Relaxed crystal structures

CuInF6 (R-3), relaxed in r2SCAN:
{"group": "R-3", "cell": {"a": 5.006, "c": 13.778}, "sites": [["Cu", "3a", 0, 0, 0], ["In", "3b", 0, 0, 0.5], ["F", "18f", 0.0216, 0.3659, 0.7461]]}

CuPdF6 (P-1), relaxed in r2SCAN:
{"group": "P-1", "cell": {"a": 5.439, "b": 5.339, "c": 5.281, "alpha": 55.71, "beta": 54.12, "gamma": 54.47}, "sites": [["Cu", "1a", 0, 0, 0], ["Pd", "1h", 0.5, 0.5, 0.5], ["F", "2i", 0.7522, 0.1014, 0.3943], ["F", "2i", 0.4006, 0.744, 0.1084], ["F", "2i", 0.1156, 0.3957, 0.7431]]}

Ag3CuF6 (P21/c), relaxed in r2SCAN:
{"group": "P2_1/n", "cell": {"a": 5.664, "b": 5.902, "c": 8.021, "beta": 91.97}, "sites": [["Cu", "2a", 0, 0, 0], ["Ag", "2d", 0, 0, 0.5], ["Ag", "4e", 0.5253, 0.9398, 0.2472], ["F", "4e", 0.1155, 0.0476, 0.2249], ["F", "4e", 0.7231, 0.1741, 0.0477], ["F", "4e", 0.1616, 0.2703, 0.9334]]}

Cs2CuF6 (I4/mmm), relaxed in r2SCAN:
{"group": "I4/mmm", "cell": {"a": 6.182, "c": 9.316}, "sites": [["Cu", "2a", 0, 0, 0], ["Cs", "4d", 0, 0.5, 0.25], ["F", "4e", 0, 0, 0.2059], ["F", "8h", 0.2037, 0.2037, 0]]}

SrCuF6 (R-3m), relaxed in r2SCAN:
{"group": "R-3m", "cell": {"a": 7.162, "c": 6.618}, "sites": [["Sr", "3a", 0, 0, 0], ["Cu", "3b", 0, 0, 0.5], ["F", "18h", 0.1162, 0.8838, 0.6682]]}

BiCuF6 (C2/m), relaxed in r2SCAN:
{"group": "C2/m", "cell": {"a": 5.487, "b": 7.801, "c": 4.942, "beta": 101.41}, "sites": [["Bi", "2a", 0, 0, 0], ["Cu", "2d", 0, 0.5, 0.5], ["F", "4i", 0.2234, 0, 0.6693], ["F", "8j", 0.168, 0.3381, 0.759]]}

BiCuF6 (R-3), relaxed in r2SCAN:
{"group": "R-3", "cell": {"a": 5.247, "c": 14.445}, "sites": [["Cu", "3a", 0, 0, 0], ["Bi", "3b", 0, 0, 0.5], ["F", "18f", 0.0079, 0.2969, 0.0765]]}

BiCuF6 (P21/c), relaxed in r2SCAN:
{"group": "P2_1/c", "cell": {"a": 5.423, "b": 5.701, "c": 9.529, "beta": 124.33}, "sites": [["Bi", "2a", 0, 0, 0], ["Cu", "2d", 0.5, 0, 0.5], ["F", "4e", 0.1583, 0.1743, 0.4431], ["F", "4e", 0.2796, 0.7175, 0.4447], ["F", "4e", 0.3871, 0.0262, 0.2725]]}

BiCuF6 (R-3), relaxed in HSE06:
{"group": "R-3", "cell": {"a": 5.635, "c": 14.266}, "sites": [["Cu", "3a", 0, 0, 0], ["Bi", "3b", 0, 0, 0.5], ["F", "18f", 0.0708, 0.302, 0.0765]]}

Tl3CuF6 (C2/m), relaxed in r2SCAN:
{"group": "C2/m", "cell": {"a": 10.396, "b": 6.005, "c": 11.478, "beta": 107.12}, "sites": [["Tl", "4i", 0.119, 0, 0.3756], ["Tl", "4i", 0.251, 0, 0.7414], ["Tl", "4i", 0.3675, 0, 0.0995], ["Cu", "2a", 0, 0, 0], ["Cu", "2d", 0, 0.5, 0.5], ["F", "4i", 0.1211, 0, 0.9033], ["F", "4i", 0.4501, 0, 0.6474], ["F", "8j", 0.1062, 0.2283, 0.0998], ["F", "8j", 0.1321, 0.2748, 0.5644]]}

BiCuF6 (P-1), relaxed in r2SCAN:
{"group": "P-1", "cell": {"a": 4.808, "b": 4.749, "c": 8.759, "alpha": 94.83, "beta": 96.06, "gamma": 87.47}, "sites": [["Cu", "1a", 0, 0, 0], ["Cu", "1b", 0, 0, 0.5], ["Bi", "2i", 0.4625, 0.4656, 0.2607], ["F", "2i", 0.2358, 0.3108, 0.0254], ["F", "2i", 0.7702, 0.1943, 0.14], ["F", "2i", 0.2508, 0.8444, 0.1593], ["F", "2i", 0.679, 0.2509, 0.5012], ["F", "2i", 0.8549, 0.7589, 0.6295], ["F", "2i", 0.1857, 0.2291, 0.6663]]}

BiCuF6 (P-31c), relaxed in r2SCAN:
{"group": "P-31c", "cell": {"a": 5.171, "c": 9.792}, "sites": [["Bi", "2b", 0, 0, 0], ["Cu", "2c", "1/3", "2/3", 0.25], ["F", "12i", 0.0392, 0.3691, 0.1359]]}
